Relaxed surfaces of Sr5In2Bi6 (Pbam)

Miller indices refer to the conventional cell with roughly a = 12.9 Å, b = 15.0 Å, c = 4.8 Å. A slab's termination, or an adsorbate's site, needn't be the most stable one. Unless it was free, the lattice is the bulk crystal's, which may come from another functional.

A (110) slab (48 Bi, 16 In and 40 Sr atoms), relaxed in r2SCAN+rVV10 with the first 62 atoms held:
104
Lattice="9.5772 0 0 0 19.7775 0 0 0 34.9349" pbc="T T F"
Sr 0 1.47 12.265
Sr 4.789 1.47 12.265
Sr 0 6.247 12.541
Sr 4.789 6.247 12.541
Bi 0 17.646 12.562
Bi 4.789 17.646 12.562
Sr 0 10.843 12.706
Sr 4.789 10.843 12.706
Bi 2.394 13.384 12.893
Bi 7.183 13.384 12.893
Bi 2.394 3.998 13.482
Bi 7.183 3.998 13.482
In 2.394 16.364 13.699
In 7.183 16.364 13.699
In 2.394 8.669 14.588
In 7.183 8.669 14.588
Bi 2.394 1.258 14.805
Bi 7.183 1.258 14.805
Bi 2.394 11.649 15.394
Bi 7.183 11.649 15.394
Sr 0 14.191 15.581
Sr 4.789 14.191 15.581
Bi 0 7.388 15.725
Bi 4.789 7.388 15.725
Sr 0 18.787 15.746
Sr 4.789 18.787 15.746
Sr 0 3.787 16.022
Sr 4.789 3.787 16.022
Bi 2.394 16.473 16.634
Bi 7.183 16.473 16.634
Sr 0 10.369 17.467
Sr 4.789 10.369 17.467
In 2.394 1.588 17.874
In 7.183 1.588 17.874
Bi 2.394 4.47 18.44
Bi 7.183 4.47 18.44
Bi 0 0.265 18.963
Bi 4.789 0.265 18.963
Sr 0 6.8 19.027
Sr 4.789 6.8 19.027
Sr 0 16.689 19.027
Sr 4.789 16.689 19.027
Bi 0 13.336 19.092
Bi 4.789 13.336 19.092
Bi 2.394 9.13 19.615
Bi 7.183 9.13 19.615
In 2.394 12.013 20.18
In 7.183 12.013 20.18
Sr 0 3.232 20.587
Sr 4.789 3.232 20.587
Bi 2.394 16.906 21.42
Bi 7.183 16.906 21.42
Sr 0 9.814 22.033
Sr 4.789 9.814 22.033
Bi 0 6.213 22.329
Bi 4.789 6.213 22.329
Sr 0 14.591 22.308
Sr 4.789 14.591 22.308
Sr 0 19.187 22.473
Sr 4.789 19.187 22.473
Bi 2.394 1.952 22.661
Bi 7.183 1.952 22.661
Sr 0 2.175 8.049
In 2.41 13.158 8.558
In 7.168 13.158 8.558
Bi 2.413 15.949 8.855
Bi 7.164 15.949 8.855
Bi 4.789 11.622 9.134
Bi 0 11.661 9.123
Sr 4.789 18.307 9.142
Bi 4.789 4.988 9.245
Bi 0 5.077 9.329
Sr 0 8.422 9.347
Sr 0 18.162 9.277
Sr 4.789 8.348 9.351
Bi 2.363 0.765 9.852
Bi 7.214 0.765 9.852
In 2.458 3.684 10.384
In 7.119 3.684 10.384
Sr 0 14.69 10.892
Sr 4.789 14.716 10.896
Bi 2.391 8.562 11.624
Bi 7.186 8.562 11.624
Bi 2.396 12.314 23.189
Bi 7.181 12.314 23.189
In 2.388 4.977 23.525
In 7.189 4.977 23.525
In 2.339 16.897 24.373
In 7.239 16.897 24.373
Bi 2.384 9.765 24.902
Bi 7.193 9.765 24.902
Sr 4.789 2.917 25.141
Bi 2.239 0.166 25.171
Bi 7.339 0.166 25.171
Sr 0 2.88 25.237
Sr 0 7.228 25.507
Sr 4.789 7.236 25.502
Sr 4.789 12.09 25.546
Sr 0 12.177 25.542
Bi 4.789 15.609 25.612
Bi 0 15.748 25.713
Bi 2.4 5.049 26.439
Bi 7.177 5.049 26.439
Sr 4.789 18.605 26.733

A (131) slab (48 Bi, 16 In and 40 Sr atoms), relaxed in r2SCAN+rVV10:
104
Lattice="13.71 0 0 5.0176 20.182 0 0 0 28.5923" pbc="T T F"
Bi 14.342 5.856 7.85
Bi 4.829 7.225 7.885
Bi 1.589 1.064 8.049
Sr 3.35 3.962 7.98
Bi 6.308 2.371 8.092
In 6.926 5.177 8.13
Sr 7.875 8.687 8.3
Sr 15.297 14.041 8.308
Bi 14.955 17.338 8.35
Sr 17.334 19.824 8.863
In 13.713 3.336 9.013
Bi 14.234 10.949 9.139
Sr 12.15 7.881 9.259
Sr 7.568 18.24 9.385
Bi 9.326 6.055 9.463
Sr 9.191 2.715 9.791
Bi 4.221 13.913 10.129
Bi 5.283 9.21 10.206
In 10.754 13.181 10.242
Bi 14.208 19.552 10.195
Bi 9.95 10.403 10.297
Sr 12.003 16.881 10.298
Sr 7.089 12.288 10.449
Sr 2.273 7.452 10.544
In 3.049 11.294 10.645
Bi 8.919 15.333 10.562
In 5.493 2.306 10.972
Bi 13.509 13.471 11.053
Sr 6.291 5.974 11.423
Sr 1.671 1.117 11.535
Bi 12.257 2.65 11.453
Bi 3.113 4.219 11.475
Bi 5.077 18.283 11.538
Bi 9.762 19.657 11.492
Sr 15.89 16.361 11.613
In 16.481 20.062 12.158
Sr 12.892 10.423 12.266
Bi 13.083 7.117 12.386
Sr 6.018 15.274 12.65
Sr 10.362 5.128 12.65
Bi 7.662 3.095 12.807
In 9.146 10.414 13.237
Sr 12.693 19.793 13.24
Bi 12.764 16.305 13.508
Bi 8.352 7.623 13.633
Bi 16.075 10.84 13.553
Bi 3.796 6.235 13.701
Sr 5.399 9.303 13.653
Bi 7.018 12.315 13.821
Sr 9.936 14.221 13.849
Sr 14.313 4.395 13.943
In 15.154 8.143 14.243
In 8.921 19.483 14.349
Sr 4.744 3.049 14.649
Sr 14.139 13.405 14.744
Bi 17.057 15.311 14.772
Bi 1.551 1.209 14.891
Sr 4.966 18.323 14.939
Bi 8 16.786 15.039
Bi 15.723 20.003 14.96
Bi 11.311 11.321 15.084
Sr 11.382 7.833 15.353
In 14.929 17.211 15.356
Bi 11.395 4.349 15.785
Sr 8.695 2.316 15.942
Sr 4.347 12.351 15.942
Bi 5.975 0.327 16.206
Sr 11.183 17.203 16.326
In 7.594 7.564 16.434
Sr 8.185 11.265 16.979
Bi 2.235 3.225 17.117
Bi 6.8 4.794 17.139
Sr 3.677 6.326 17.057
Bi 14.313 7.969 17.1
Bi 5.288 9.343 17.055
Sr 12.766 1.47 17.169
Bi 10.566 14.155 17.54
In 13.564 5.138 17.62
In 7.316 16.332 17.947
Bi 15.156 12.293 18.03
Sr 8.092 20.174 18.048
Sr 16.986 15.338 18.143
Sr 12.072 10.745 18.294
Bi 14.125 17.223 18.295
Bi 9.867 8.074 18.397
In 13.321 14.445 18.35
Bi 5.082 18.416 18.386
Bi 6.144 13.713 18.463
Sr 9.866 4.729 18.801
Bi 9.731 1.389 19.13
Sr 2.797 9.386 19.208
Sr 11.925 19.744 19.334
Bi 9.841 16.677 19.453
In 5.344 4.108 19.58
Sr 6.741 7.802 19.729
Bi 9.12 10.288 20.242
Sr 8.778 13.585 20.285
Sr 16.2 18.939 20.293
In 12.132 2.267 20.463
Bi 12.749 5.072 20.501
Bi 3.759 6.38 20.544
Sr 1.997 3.482 20.612
Bi 0.519 0.219 20.707
Bi 4.715 1.588 20.743

A (120) slab (48 Bi, 16 In and 40 Sr atoms), relaxed in r2SCAN+rVV10:
104
Lattice="9.5772 0 0 0 29.77 0 0 0 28.3779" pbc="T T F"
Sr 0 0.227 7.73
Bi 0 7.927 8.173
Bi 4.789 7.959 8.161
Bi 0 26.796 8.34
Bi 4.789 26.862 8.276
Sr 4.789 23.664 8.419
Sr 0 23.649 8.453
Bi 2.392 13.974 8.768
Bi 7.185 13.974 8.768
In 2.391 9.305 9.254
In 7.187 9.305 9.254
Bi 2.408 6.017 9.429
Bi 7.169 6.017 9.429
Sr 4.789 16.243 9.382
Sr 0 16.253 9.371
Bi 2.396 1.082 9.703
Bi 7.181 1.082 9.703
In 2.454 26.08 9.967
In 7.123 26.08 9.967
Sr 4.789 3.408 10.204
Sr 0 3.489 10.326
Sr 0 12.095 10.286
Sr 4.789 12.087 10.276
Bi 2.397 22.931 10.514
Bi 7.181 22.931 10.514
Sr 4.789 20.462 11.027
Bi 2.39 18.059 11.099
Bi 7.188 18.059 11.099
Sr 0 20.481 11.107
Sr 4.789 28.835 11.114
Sr 0 28.797 11.345
In 2.39 14.958 11.547
In 7.187 14.958 11.547
Sr 4.789 7.649 11.794
Sr 0 7.652 11.802
Bi 2.394 10.123 12.021
Bi 7.183 10.123 12.021
Bi 2.402 5.114 12.347
Bi 7.175 5.114 12.347
In 2.363 1.998 12.516
In 7.214 1.998 12.516
Bi 2.415 26.913 12.783
Bi 7.162 26.913 12.783
Sr 4.789 24.346 12.925
Sr 0 24.343 12.973
Bi 0 14.262 13.104
Bi 4.789 14.261 13.094
Sr 0 17.584 13.605
Sr 4.789 17.58 13.585
Bi 4.789 1.144 13.946
Bi 0 1.165 14.057
Sr 0 11.087 14.192
Sr 4.789 11.088 14.186
Bi 4.789 21.009 14.321
Bi 0 21.03 14.432
Sr 0 4.595 14.792
Sr 4.789 4.59 14.773
Bi 0 7.914 15.284
Bi 4.789 7.912 15.274
Sr 4.789 27.602 15.405
Sr 0 27.598 15.453
Bi 2.374 25.032 15.595
Bi 7.204 25.032 15.595
In 2.425 20.177 15.862
In 7.152 20.177 15.862
Bi 2.386 17.061 16.031
Bi 7.191 17.061 16.031
Bi 2.395 12.052 16.357
Bi 7.182 12.052 16.357
Sr 0 14.525 16.584
Sr 4.789 14.522 16.575
In 2.398 7.216 16.831
In 7.179 7.216 16.831
Sr 4.789 23.148 17.032
Sr 4.789 1.693 17.271
Bi 2.399 4.115 17.279
Bi 7.178 4.115 17.279
Sr 0 23.109 17.264
Sr 0 1.712 17.351
Bi 2.392 29.014 17.864
Bi 7.185 29.014 17.864
Sr 0 10.088 18.102
Sr 4.789 10.08 18.092
Sr 4.789 18.686 18.051
Sr 0 18.767 18.174
In 2.335 25.865 18.411
In 7.242 25.865 18.411
Bi 2.392 21.093 18.675
Bi 7.185 21.093 18.675
Bi 2.38 16.157 18.949
Bi 7.197 16.157 18.949
Sr 0 5.931 18.996
Sr 4.789 5.921 19.006
In 2.398 12.869 19.124
In 7.179 12.869 19.124
Bi 2.396 8.201 19.61
Bi 7.181 8.201 19.61
Sr 4.789 28.296 19.925
Bi 4.789 25.148 20.038
Sr 0 28.281 19.959
Bi 0 25.083 20.102
Bi 0 14.216 20.217
Bi 4.789 14.248 20.205
Sr 4.789 21.948 20.648

A (311) slab (48 Bi, 16 In and 40 Sr atoms), relaxed in r2SCAN+rVV10 with the first 42 atoms held:
104
Lattice="15.7812 0 0 -4.3591 18.7725 0 0 0 27.814" pbc="T T F"
Bi 9.293 15.98 11.758
Bi 2.207 12.728 11.925
Bi 10.824 9.352 12.189
Sr 3.935 9.735 12.247
Bi 3.582 6.064 12.322
Sr 12.875 6.654 12.346
Sr 11.099 12.81 12.304
Sr 2.805 16.04 12.346
Sr 6.355 17.64 12.294
Sr 14.651 0.499 12.387
Sr 6.034 3.573 12.445
Bi 6.387 7.245 12.369
Sr -0.746 14.441 12.397
Bi -0.855 3.957 12.503
Bi 7.762 0.58 12.766
Bi -3.683 16.101 12.934
In 0.469 10.749 13.225
In 7.633 13.85 13.254
Bi 3.242 1.478 13.378
Bi 10.406 4.624 13.36
Sr 0.644 6.704 13.945
Sr 7.872 9.931 13.869
Bi 5.274 15.157 14.436
Bi -1.89 12.011 14.454
In 0.883 2.785 14.56
In 8.047 5.886 14.589
Bi 12.199 0.534 14.88
Bi 0.754 16.055 15.048
Bi 9.371 12.679 15.312
Sr 9.262 2.194 15.417
Bi 2.129 9.391 15.445
Sr 2.482 13.062 15.369
Sr 9.646 16.137 15.427
Sr 5.711 0.595 15.468
Sr 13.198 3.826 15.51
Sr 11.422 9.981 15.468
Bi 4.934 10.572 15.492
Sr -2.199 17.768 15.52
Sr 4.581 6.901 15.567
Bi 13.473 7.284 15.625
Bi 6.309 3.907 15.889
Bi 15.004 0.656 16.056
Sr 3.491 0.452 8.001
Bi 0.867 5.581 8.145
Bi 8.712 8.483 8.088
Bi 10.857 12.671 8.555
Bi 3.78 9.445 8.799
In 7.599 17.586 8.793
Bi 14.018 6.883 8.928
Bi 8.04 3.72 9.026
Sr 5.709 6.658 8.999
Sr 11.963 9.547 8.957
In 0.534 14.087 8.956
Bi 5.106 3.058 9.097
Sr 0.653 10.678 9.214
Sr 4.036 12.828 9.223
Bi 0.509 0.517 9.307
Sr 14.262 3.391 9.278
Sr 7.959 14.212 9.321
Sr 7.615 0.315 9.458
Sr -3.667 15.809 9.492
Bi 5.023 16.034 9.548
Bi -2.161 12.551 9.892
Bi 0.281 16.884 10.006
In 2.053 7.436 10.069
In 8.909 10.469 10.147
Bi 11.841 1.378 10.248
Sr 9.274 6.526 10.747
Sr 2.115 3.427 10.766
Bi 6.599 11.867 11.301
In 9.461 2.608 11.438
Bi -0.421 8.55 11.382
In -2.024 18.279 11.432
Bi 8.937 8.086 16.432
In -0.945 14.028 16.376
In 6.181 17.129 16.382
Bi 1.917 4.769 16.513
Sr 6.401 13.208 17.048
Sr -0.758 10.109 17.067
Bi -3.325 15.257 17.566
In -0.393 6.166 17.667
In 6.463 9.199 17.745
Bi 3.876 18.524 17.808
Bi 10.677 4.085 17.922
Bi 3.493 0.601 18.266
Sr 12.183 0.827 18.322
Sr 0.901 16.32 18.357
Sr 0.557 2.423 18.493
Sr 10.035 13.245 18.536
Bi 8.007 16.119 18.507
Sr 4.48 3.807 18.591
Sr 7.863 5.958 18.601
Bi 3.41 13.577 18.717
Sr 2.807 9.978 18.815
Bi 0.476 12.916 18.788
In 7.982 2.548 18.858
Sr 12.334 7.088 18.857
Bi 10.28 9.752 18.886
Bi 4.736 7.191 19.015
In -3.442 17.822 19.021
Bi 13.441 3.965 19.259
Bi -0.196 8.153 19.726
Bi 7.649 11.055 19.669
Sr 5.025 16.183 19.813

A (231) slab (48 Bi, 16 In and 40 Sr atoms), relaxed in r2SCAN+rVV10 with the first 46 atoms held:
104
Lattice="16.0236 0 0 -7.4373 18.9411 0 0 0 27.1293" pbc="T T F"
Bi 1.707 9.107 11.244
Bi 9.753 14.133 11.364
Sr -1.114 3.111 11.527
Bi -3.003 10.379 11.558
Sr 3.77 16.819 11.565
Sr -4.242 16.872 11.605
Bi 2.147 4.283 11.725
In 0.302 6.568 11.742
Sr 0 11.938 11.81
Bi 5.29 0.651 11.895
In -0.302 17.308 11.878
Sr 4.242 7.004 12.014
Sr 8.551 1.823 12.093
Sr 12.254 7.057 12.055
Bi 3.003 13.496 12.061
Bi 6.27 9.743 12.255
In 8.313 7.433 12.405
Bi -1.707 14.769 12.375
Bi 11.42 3.776 12.521
Sr 9.76 10.876 12.638
Bi 6.856 4.918 12.872
Sr 2.288 1.3 13.334
Bi 6.305 16.623 13.796
Sr 3.402 10.665 14.029
Bi 1.741 17.765 14.146
Bi -1.155 6.772 14.292
In 4.848 14.108 14.263
Bi 6.891 11.798 14.412
Sr 12.048 0.777 14.575
Bi 10.159 8.045 14.606
Sr 0.908 14.485 14.613
Sr 8.919 14.537 14.653
Bi -0.715 1.949 14.773
In 13.463 4.234 14.79
Sr -2.862 9.603 14.858
In -3.164 14.973 14.926
Bi -5.009 17.258 14.943
Sr 1.38 4.67 15.062
Sr 9.392 4.722 15.103
Bi 0.141 11.162 15.109
Sr -1.748 18.43 15.141
Bi 3.408 7.408 15.303
Bi -4.569 12.434 15.423
In 5.451 5.099 15.452
Bi 8.558 1.442 15.569
Sr 6.898 8.542 15.686
Bi 3.537 2.284 7.447
Bi -1.362 3.595 8.038
Bi 4.967 11.487 7.976
Bi -3.61 16.435 8.125
Sr 9.23 15.535 8.285
Sr 6.061 0.085 8.442
Sr 1.715 4.983 8.48
Sr 14.06 0.352 8.564
Bi 4.863 6.663 8.633
Bi -0.263 12.71 8.557
In -4.982 18.915 8.598
Bi 8.298 2.876 8.703
Sr 2.806 13.883 8.662
Sr 7.149 9.151 8.831
Bi 5.843 15.99 8.868
Sr -0.803 9.482 8.989
Sr 11.418 4.162 9.114
In 3.656 9.22 9.074
Bi 9.254 12.101 9.087
In 9.773 0.536 9.177
Bi 1.118 16.845 9.319
Bi -1.673 6.221 9.423
In 11.035 9.749 9.571
Sr -3.323 13.321 9.599
Bi 9.671 7.17 9.711
Sr 5.184 3.609 10.12
Sr 6.225 12.945 10.849
Bi -6.983 18.918 10.769
Bi 12.044 1.109 11.118
In 7.59 16.396 11.197
Bi 4.073 2.56 15.938
Sr 8.082 17.998 16.456
Bi 3.395 14.291 17.012
Sr 0.444 8.203 17.085
In 1.957 11.685 17.336
Bi -1.198 15.31 17.254
Bi 12.066 4.724 17.376
Sr 1.69 17.388 17.501
In 10.67 2.18 17.575
Bi 3.888 9.374 17.611
In 9.495 12.138 17.555
Sr 5.951 12.172 17.598
Sr -2.02 12.028 17.685
Bi 7.287 5.525 17.753
Bi 4.853 18.784 17.914
Sr 10.312 7.65 17.971
Bi 8.339 14.809 18.033
Sr 6.531 2.247 18.103
In 2.091 2.572 18.119
Bi -2.625 8.8 18.112
Sr 14.554 2.545 18.229
Sr -4.562 16.642 18.205
Sr 3.937 5.999 18.405
Bi 0.765 5.089 18.549
Bi 8.093 9.974 18.714
Bi -1.477 17.946 18.651
Sr 5.536 15.924 19.122
Bi 0.945 0.283 19.282

A (031) slab (36 Bi, 12 In and 30 Sr atoms), relaxed in r2SCAN+rVV10 with the first 31 atoms held:
78
Lattice="12.8466 0 0 0 20.7964 0 0 0 26.7655" pbc="T T F"
Sr 8.604 7.32 11.417
Bi 4.294 14.436 11.593
Bi 8.552 0.694 11.71
Sr 0 7.565 11.652
Sr 4.243 7.81 11.886
In 4.262 11.543 12.141
Bi 6.036 4.847 12.366
Bi 10.886 4.906 12.423
Sr 5.291 1.515 12.494
Sr 11.715 1.563 12.54
Bi 4.463 18.968 12.612
Bi 12.46 19.027 12.668
In 10.686 12.331 12.894
Sr 10.666 16.064 13.148
Bi 2.129 2.383 13.324
Bi 10.718 9.439 13.442
Sr 6.423 16.309 13.383
Sr 2.18 16.554 13.617
In 2.161 20.287 13.872
Bi 0.387 13.591 14.097
Sr 1.132 10.259 14.225
Bi 8.383 13.65 14.154
Bi 1.96 6.916 14.343
Sr 7.555 10.307 14.271
Bi 6.81 6.975 14.399
In 8.584 0.279 14.625
Sr 8.604 4.012 14.88
Sr 0 4.257 15.114
Bi 4.294 11.128 15.055
Bi 8.552 18.183 15.173
Sr 4.243 4.502 15.348
In 8.404 6.653 8.087
Bi 8.448 3.811 8.162
Sr 8.724 10.332 8.388
Sr 0.065 10.441 8.428
Bi 10.927 7.939 8.654
Bi 5.996 8.269 8.689
Sr 5.227 4.681 9.027
Sr 11.768 4.597 9.056
Bi 4.477 1.446 9.157
Bi 12.583 1.395 9.154
In 10.769 15.714 9.493
Bi 2.14 5.702 9.807
Bi 10.791 12.788 9.792
Sr 10.727 19.509 9.892
Sr 6.331 19.612 9.981
In 2.088 2.84 10.305
Sr 2.078 20.147 10.345
Bi 0.428 17.017 10.436
Bi 8.435 17.006 10.509
Sr 7.479 13.667 10.822
Bi 6.75 10.241 10.947
Bi 1.956 10.286 10.914
Sr 1.206 13.624 10.867
In 8.584 3.607 11.134
In 4.253 8.217 15.647
Bi 6.05 1.57 15.82
Bi 10.887 1.566 15.842
Sr 5.351 18.969 15.955
Sr 11.594 19.15 16.025
Bi 4.46 15.568 16.257
Bi 12.438 15.63 16.286
In 10.756 9.037 16.476
Sr 10.765 12.498 16.469
Sr 6.518 12.987 16.798
Bi 10.687 6.184 16.851
Sr 2.119 13.127 16.884
Bi 1.996 19.832 16.858
In 2.144 16.963 17.094
Bi 0.27 10.447 17.608
Bi 8.345 10.36 17.607
Sr 1.095 7.224 17.72
Sr 7.578 7.089 17.759
Bi 6.727 3.578 18.061
Bi 1.779 3.899 18.057
Sr 3.897 1.517 18.316
In 4.246 5.191 18.594
Bi 4.411 8.06 18.589

A (301) slab (48 Bi, 16 In and 40 Sr atoms), relaxed in r2SCAN+rVV10 with the first 32 atoms held:
104
Lattice="15.0371 0 0 0 19.272 0 0 0 28.0766" pbc="T T F"
Bi 13.647 13.8 11.779
Bi 1.472 0.815 11.933
Sr 11.245 3.612 12.397
Sr 3.726 9.954 12.488
Bi 8.99 12.751 12.952
Bi 6.129 19.038 13.105
Sr 7.519 2.857 13.24
In 3.214 6.083 13.225
Bi 12.446 9.289 13.231
Bi 2.591 15.697 13.249
Sr 7.179 15.732 13.211
Sr 7.858 9.255 13.27
In 11.823 18.904 13.255
Bi 8.908 5.949 13.375
Bi 6.047 12.235 13.529
Sr 11.311 15.033 13.993
Sr 3.792 2.103 14.084
Bi 13.565 4.9 14.548
Bi 1.39 11.187 14.701
Bi 10.11 1.438 14.827
Bi 4.927 7.846 14.845
Sr 0.339 7.88 14.807
Sr 0 14.278 14.836
In 4.304 17.503 14.821
Sr 14.698 1.404 14.866
In 10.733 11.053 14.851
Bi 13.647 17.369 14.971
Bi 1.472 4.384 15.125
Sr 11.245 7.181 15.589
Sr 3.726 13.524 15.68
Bi 8.99 16.321 16.144
Bi 6.129 3.335 16.297
Bi 11.63 13.377 7.743
Bi 13.234 16.343 7.902
Sr 4.032 15.102 7.958
Bi 3.93 0.12 8.077
Bi 1.22 4.213 8.258
Bi 13.517 11.007 8.285
Sr 0.45 1.035 8.387
Bi 1.487 17.167 8.4
Sr 14.737 7.504 8.579
In 11.83 3.109 8.735
In 3.33 9.46 8.802
Sr 0.142 13.826 8.821
Sr 3.64 6.151 9.336
Sr 11.319 18.967 9.257
Bi 8.879 9.008 9.516
Bi 3.035 12.276 9.722
In 3.137 2.452 9.877
Sr 7.127 18.869 9.918
Bi 9.134 2.268 10.047
Bi 12.352 5.771 9.968
Bi 6.539 15.378 9.955
Sr 8.149 5.614 10.12
Sr 6.761 11.872 10.145
In 11.666 15.188 10.165
Bi 6.003 8.41 10.425
Sr 11.22 11.385 10.749
Sr 3.735 17.76 11.037
Bi 13.548 1.247 11.283
Bi 1.442 7.736 11.431
Sr 0.266 4.369 11.524
Sr 0.041 10.865 11.545
Sr 14.688 17.083 11.52
Bi 4.918 4.157 11.564
In 10.672 7.582 11.594
In 4.428 14.078 11.626
Bi 9.93 17.128 11.611
Bi 2.411 0.008 16.465
In 11.947 3.057 16.451
Sr 7.56 6.27 16.531
In 3.154 9.553 16.483
Bi 12.436 12.978 16.513
Sr 7.17 0.053 16.557
Bi 8.96 9.399 16.646
Sr 7.785 12.766 16.553
Bi 6.03 15.889 16.794
Sr 11.254 18.647 17.04
Sr 3.702 5.75 17.328
Bi 13.521 8.725 17.651
In 4.148 1.947 17.912
Sr 14.279 5.263 17.931
Sr 0.63 11.522 17.956
Bi 1.616 14.868 18.029
Bi 14.058 1.757 18.122
Bi 4.833 11.364 18.109
In 10.655 14.683 18.2
Sr 14.645 17.538 18.159
Bi 10.554 4.859 18.355
Bi 1.361 8.127 18.561
Sr 11.159 10.984 18.741
Sr 3.801 17.44 18.82
Sr 7.661 3.309 19.256
In 10.849 7.675 19.275
In 4.312 14.026 19.341
Sr 7.218 9.631 19.498
Sr 7.969 16.1 19.69
Bi 9.005 19.24 19.677
Bi 5.999 6.128 19.792
Bi 8.739 12.922 19.819
Bi 11.449 17.015 19.999
Sr 11.551 2.034 20.118
Bi 5.715 0.793 20.175
Bi 4.112 3.759 20.334

A (111) slab (36 Bi, 12 In and 30 Sr atoms), relaxed in r2SCAN+rVV10:
78
Lattice="13.71 0 0 1.6725 15.6923 0 0 0 29.71" pbc="T T F"
Sr 1.07 3.208 7.938
Bi 8.655 5.751 8.709
Bi 3.975 4.276 8.844
In 10.64 3.902 9.247
Bi 0.98 0.373 9.41
Sr 1.951 7.399 9.515
Sr 9.657 14.515 9.528
Bi 6.528 13.082 9.732
Sr 7.057 2.931 9.818
Bi 2.081 11.213 10.011
Bi 13.192 5.036 10.247
Bi 10.118 1.262 10.438
In 3.068 2.071 10.625
Bi 12.567 8.023 10.607
Sr 13.976 13.949 10.633
Sr 5.917 6.335 10.653
In 8.624 11.279 10.75
Bi 5.432 0.109 11.087
Sr 4.961 10.338 11.345
Bi 11.078 12.473 11.589
Bi 7.95 8.756 11.946
Sr 13.108 2.06 11.952
Sr 9.992 5.94 11.964
Sr 3.985 14.281 11.993
In 1.13 9.509 12.148
Bi 3.404 7.544 12.507
Bi 7.066 4.335 13.002
In 9.201 2.338 13.128
Sr 11.026 9.588 13.332
Bi 2.339 3.012 13.373
Sr 14.075 6.077 13.485
Sr 8.055 13.376 13.479
Bi 14.702 14.903 13.811
Sr 5.388 1.595 14.138
Bi 4.854 11.752 14.307
Bi 11.57 3.825 14.485
In 7.2 9.8 14.664
Bi 14.017 10.423 14.826
Bi 8.385 0.137 14.884
Sr 4.346 5.28 14.855
Sr 12.037 13.126 14.855
In 1.493 0.76 15.046
Bi 10.832 6.736 15.225
Bi 5.511 14.5 15.403
Sr 3.304 8.965 15.572
Bi 9.373 11.35 15.899
Sr 8.328 4.484 16.225
Sr 2.31 12.876 16.231
Bi 6.354 7.548 16.337
Sr 11.376 0.972 16.378
In 13.202 8.222 16.582
Bi 1.626 6.225 16.708
Bi 5.288 3.017 17.203
In 7.563 1.051 17.562
Sr 12.411 4.62 17.746
Sr 6.38 11.972 17.717
Bi 0.742 1.804 17.764
Sr 9.295 8.5 17.758
Bi 12.997 13.78 18.121
Sr 3.732 0.222 18.366
Bi 3.26 10.451 18.623
In 1.741 14.973 18.96
Bi 9.835 2.537 19.103
Sr 2.775 4.225 19.057
In 5.624 8.49 19.085
Sr 10.099 12.304 19.077
Bi 12.285 9.299 19.272
Bi 9.211 5.525 19.463
Bi 8.284 15.039 19.699
Sr 1.635 7.63 19.892
Bi 3.837 13.17 19.978
Sr 6.742 3.161 20.195
Sr 14.418 11.737 20.182
Bi 7.712 10.188 20.3
In 11.763 6.659 20.463
Bi 4.718 6.284 20.866
Bi 13.747 4.81 21.001
Sr 7.623 7.353 21.772

A (231) slab (48 Bi, 16 In and 40 Sr atoms), relaxed in r2SCAN+rVV10 with the first 37 atoms held:
104
Lattice="16.0236 0 0 -7.4373 18.9411 0 0 0 27.8573" pbc="T T F"
Sr 8.551 1.823 11.742
Sr 4.242 7.004 11.664
Sr 12.254 7.057 11.704
Bi 3.003 13.496 11.71
Bi 6.27 9.743 11.904
Bi -1.707 14.769 12.025
In 8.313 7.433 12.054
Bi 11.42 3.776 12.17
Sr 9.76 10.876 12.288
Bi 6.856 4.918 12.521
Sr 2.288 1.3 12.983
Bi 6.305 16.623 13.445
Sr 3.402 10.665 13.679
Bi 1.741 17.765 13.796
Bi -1.155 6.772 13.941
In 4.848 14.108 13.912
Bi 6.891 11.798 14.062
Sr 12.048 0.777 14.224
Bi 10.159 8.045 14.256
Sr 0.908 14.485 14.262
Sr 8.919 14.537 14.302
Bi -0.715 1.949 14.422
In 13.463 4.234 14.439
Sr -2.862 9.603 14.507
In -3.164 14.973 14.575
Bi -5.009 17.258 14.592
Sr 1.38 4.67 14.712
Sr 9.392 4.722 14.752
Bi 0.141 11.162 14.758
Sr -1.748 18.43 14.79
Bi 3.408 7.408 14.952
In 5.451 5.099 15.102
Bi -4.569 12.434 15.072
Bi 8.558 1.442 15.218
Sr 6.898 8.542 15.335
Bi 3.994 2.583 15.569
Sr 8.012 17.907 16.031
Bi 4.968 11.429 7.616
Bi -1.152 3.659 7.655
Sr 14.265 0.285 8.182
Bi 4.867 6.669 8.214
Bi -0.392 12.918 8.233
Sr 6.417 0.118 8.298
Bi 8.369 2.801 8.31
Sr 2.806 13.81 8.322
Sr 1.627 5.641 8.398
Sr 7.17 9.139 8.534
Sr -0.806 9.621 8.565
Bi 9.266 12.036 8.647
Bi 5.651 16.126 8.551
In 3.599 9.227 8.737
Sr 11.544 4.087 8.763
In 9.876 0.406 8.871
Bi -1.684 6.271 9.05
Bi 1.076 16.715 8.97
In 10.898 9.686 9.303
Bi 9.662 7.053 9.374
Sr -3.435 13.076 9.425
Sr 5.327 3.767 9.824
Bi -6.737 18.932 10.262
Sr 6.236 13.039 10.474
Bi 12.109 1.045 10.714
In 7.636 16.549 10.691
Bi 1.614 9.084 10.895
Bi 9.628 14.095 10.895
Sr -0.966 3.007 11.09
Bi -2.96 10.251 11.154
Sr 3.738 16.714 11.224
Sr -4.354 16.845 11.318
Bi 5.267 0.642 11.372
Bi 2.242 4.271 11.416
In 0.256 6.514 11.412
Sr 0.026 11.972 11.454
In -0.294 17.289 11.544
Sr 0.555 8.24 16.524
Bi 3.399 14.284 16.6
Bi -1.201 15.425 16.879
In 1.94 11.691 17.043
Bi 11.907 4.467 17.064
Bi 3.918 9.374 17.209
In 9.525 12.149 17.222
Sr 1.632 17.452 17.193
Sr 5.936 12.126 17.261
Bi 7.208 5.598 17.399
Sr -1.872 12.177 17.406
Bi 4.805 18.625 17.441
Sr 10.22 7.55 17.54
In 2.064 2.246 17.717
Sr 14.374 2.244 17.74
Sr 6.633 2.282 17.743
Bi 8.307 14.781 17.678
In 10.311 1.979 17.796
Sr -4.62 16.573 17.843
Bi 0.584 4.944 17.946
Bi -2.723 8.989 17.934
Sr 3.837 6.135 18.122
Bi -1.596 18.011 18.298
Bi 8.166 9.968 18.363
Sr 5.473 15.845 18.797
Bi 0.787 0.153 19.005
Sr -2.106 6.14 19.288
In -0.332 9.403 19.56
Bi 0.753 12.026 19.674
Bi 1.135 6.933 20.215
